Relaxed crystal structures

CuTh2(PO4)3 (C2/c), relaxed in r2SCAN:
{"group": "C2/c", "cell": {"a": 22.25, "b": 6.759, "c": 7.058, "beta": 109.76}, "sites": [["Cu", "4a", 0, 0, 0], ["Th", "8f", 0.1398, 0.3535, 0.124], ["P", "4e", 0, 0.3571, 0.25], ["P", "8f", 0.1813, 0.182, 0.6685], ["O", "8f", 0.0351, 0.222, 0.1423], ["O", "8f", 0.0523, 0.4836, 0.3922], ["O", "8f", 0.1452, 0.0129, 0.1124], ["O", "8f", 0.1522, 0.3144, 0.7972], ["O", "8f", 0.1718, 0.3123, 0.4807], ["O", "8f", 0.2483, 0.3545, 0.2167]]}

ThCuPO (R-3m), relaxed in r2SCAN:
{"group": "R-3m", "cell": {"a": 3.968, "c": 29.548}, "sites": [["Th", "6c", 0, 0, 0.3882], ["Cu", "6c", 0, 0, 0.1951], ["P", "6c", 0, 0, 0.1149], ["O", "6c", 0, 0, 0.3066]]}

Cu2Th3P2O4 (R-3m), relaxed in r2SCAN:
{"group": "R-3m", "cell": {"a": 3.965, "c": 39.265}, "sites": [["Th", "3a", 0, 0, 0], ["Th", "6c", 0, 0, 0.4158], ["Cu", "6c", 0, 0, 0.1453], ["P", "6c", 0, 0, 0.2056], ["O", "6c", 0, 0, 0.0615], ["O", "6c", 0, 0, 0.3541]]}

Th2O(PO4)2 (Cmce), relaxed in r2SCAN:
{"group": "Cmce", "cell": {"a": 7.219, "b": 9.266, "c": 12.916}, "sites": [["Th", "8f", 0, 0.2072, 0.0725], ["P", "8f", 0, 0.3896, 0.8595], ["O", "4a", 0, 0, 0], ["O", "16g", 0.167, 0.3178, 0.916], ["O", "8f", 0, 0.5519, 0.8764], ["O", "8f", 0, 0.3538, 0.7448]]}

Cu2Th3P2O4 (I4/mmm), relaxed in r2SCAN:
{"group": "I4/mmm", "cell": {"a": 3.914, "c": 22.179}, "sites": [["Th", "2a", 0, 0, 0], ["Th", "4e", 0, 0, 0.3742], ["Cu", "4d", 0, 0.5, 0.25], ["P", "4e", 0, 0, 0.1873], ["O", "8g", 0, 0.5, 0.0632]]}

Cu2Th5P2O8 (I4/mmm), relaxed in r2SCAN:
{"group": "I4/mmm", "cell": {"a": 3.934, "c": 33.328}, "sites": [["Th", "2a", 0, 0, 0], ["Th", "4e", 0, 0, 0.4156], ["Th", "4e", 0, 0, 0.1677], ["Cu", "4d", 0, 0.5, 0.25], ["P", "4e", 0, 0, 0.2915], ["O", "8g", 0, 0.5, 0.0422], ["O", "8g", 0, 0.5, 0.1263]]}

CuTh5PO9 (P-3m1), relaxed in r2SCAN:
{"group": "P-3m1", "cell": {"a": 3.963, "c": 35.725}, "sites": [["Th", "2d", "1/3", "2/3", 0.0452], ["Th", "2c", 0, 0, 0.1357], ["Th", "2d", "1/3", "2/3", 0.7738], ["Th", "2d", "1/3", "2/3", 0.3168], ["Th", "2c", 0, 0, 0.4075], ["P", "2d", "1/3", "2/3", 0.5428], ["Cu", "2d", "1/3", "2/3", 0.4765], ["O", "2d", "1/3", "2/3", 0.9774], ["O", "2d", "1/3", "2/3", 0.1131], ["O", "2d", "1/3", "2/3", 0.2488], ["O", "2d", "1/3", "2/3", 0.3844], ["O", "2c", 0, 0, 0.0679], ["O", "2c", 0, 0, 0.2036], ["O", "2c", 0, 0, 0.3396], ["O", "2d", "1/3", "2/3", 0.8416], ["O", "2d", "1/3", "2/3", 0.7058]]}

Cu2Th9P2O16 (R-3m), relaxed in r2SCAN:
{"group": "R-3m", "cell": {"a": 3.962, "c": 97.477}, "sites": [["Th", "3a", 0, 0, 0], ["Th", "6c", 0, 0, 0.3665], ["Th", "6c", 0, 0, 0.267], ["Th", "6c", 0, 0, 0.0995], ["Th", "6c", 0, 0, 0.4661], ["P", "6c", 0, 0, 0.1824], ["Cu", "6c", 0, 0, 0.158], ["O", "6c", 0, 0, 0.0249], ["O", "6c", 0, 0, 0.3416], ["O", "6c", 0, 0, 0.3914], ["O", "6c", 0, 0, 0.2421], ["O", "6c", 0, 0, 0.2919], ["O", "6c", 0, 0, 0.0746], ["O", "6c", 0, 0, 0.1243], ["O", "6c", 0, 0, 0.4412]]}

CuTh3PO5 (P3m1), relaxed in r2SCAN:
{"group": "P3m1", "cell": {"a": 3.959, "c": 11.726}, "sites": [["Th", "1a", 0, 0, 0], ["Th", "1b", "1/3", "2/3", 0.2781], ["Th", "1c", "2/3", "1/3", 0.5516], ["P", "1c", "2/3", "1/3", 0.8379], ["Cu", "1b", "1/3", "2/3", 0.8121], ["O", "1b", "1/3", "2/3", 0.062], ["O", "1a", 0, 0, 0.1997], ["O", "1c", "2/3", "1/3", 0.3403], ["O", "1b", "1/3", "2/3", 0.4735], ["O", "1a", 0, 0, 0.6012]]}

ThPO (P-3m1), relaxed in r2SCAN:
{"group": "P-3m1", "cell": {"a": 4.122, "c": 8.522}, "sites": [["Th", "2d", "1/3", "2/3", 0.1854], ["O", "2d", "1/3", "2/3", 0.9084], ["P", "2c", 0, 0, 0.3747]]}
